Relaxed crystal structures

Ti3MoIr (Cmcm), relaxed in r2SCAN:
{"group": "Cmcm", "cell": {"a": 4.439, "b": 15.83, "c": 4.44}, "sites": [["Ti", "4c", 0, 0.0589, 0.25], ["Ti", "4c", 0, 0.2499, 0.25], ["Ti", "4c", 0, 0.4406, 0.25], ["Mo", "4c", 0, 0.8499, 0.25], ["Ir", "4c", 0, 0.6501, 0.25]]}

Ti3MoIr (I4mm), relaxed in r2SCAN:
{"group": "I4mm", "cell": {"a": 3.123, "c": 15.884}, "sites": [["Ir", "2a", 0, 0, 0], ["Ti", "2a", 0, 0, 0.6034], ["Mo", "2a", 0, 0, 0.2004], ["Ti", "2a", 0, 0, 0.7945], ["Ti", "2a", 0, 0, 0.4062]]}

Ti3MoIr (Cmcm), relaxed in PBEsol:
{"group": "Cmcm", "cell": {"a": 4.39, "b": 15.588, "c": 4.403}, "sites": [["Ti", "4c", 0, 0.0567, 0.25], ["Ti", "4c", 0, 0.2498, 0.25], ["Ti", "4c", 0, 0.4427, 0.25], ["Mo", "4c", 0, 0.8508, 0.25], ["Ir", "4c", 0, 0.6495, 0.25]]}

TiNbIr2 (P4/mmm), relaxed in r2SCAN:
{"group": "P4/mmm", "cell": {"a": 4.086, "c": 3.697}, "sites": [["Ti", "1a", 0, 0, 0], ["Nb", "1c", 0.5, 0.5, 0], ["Ir", "2e", 0, 0.5, 0.5]]}

TiVIr2 (Cmcm), relaxed in r2SCAN:
{"group": "Cmcm", "cell": {"a": 6.966, "b": 7.953, "c": 4.136}, "sites": [["Ti", "4c", 0, 0.1527, 0.25], ["V", "4c", 0, 0.5933, 0.25], ["Ir", "8g", 0.2254, 0.8763, 0.25]]}

Ti3Ir3Al2 (P4/mmm), relaxed in r2SCAN:
{"group": "P4/mmm", "cell": {"a": 2.911, "c": 28.375}, "sites": [["Al", "1a", 0, 0, 0], ["Ti", "2h", 0.5, 0.5, 0.0719], ["Ir", "2g", 0, 0, 0.135], ["Ti", "2h", 0.5, 0.5, 0.1943], ["Ir", "2g", 0, 0, 0.2538], ["Al", "2h", 0.5, 0.5, 0.3103], ["Ir", "2g", 0, 0, 0.3649], ["Ti", "2h", 0.5, 0.5, 0.4262], ["Al", "1b", 0, 0, 0.5]]}

Ti3Ir3Al2 (R3m), relaxed in PBEsol:
{"group": "R3m", "cell": {"a": 4.32, "c": 21.292}, "sites": [["Ti", "3a", 0, 0, 0], ["Ti", "3a", 0, 0, 0.1264], ["Ti", "3a", 0, 0, 0.502], ["Ir", "3a", 0, 0, 0.3767], ["Ir", "3a", 0, 0, 0.6268], ["Ir", "3a", 0, 0, 0.8757], ["Al", "3a", 0, 0, 0.2536], ["Al", "3a", 0, 0, 0.7486]]}
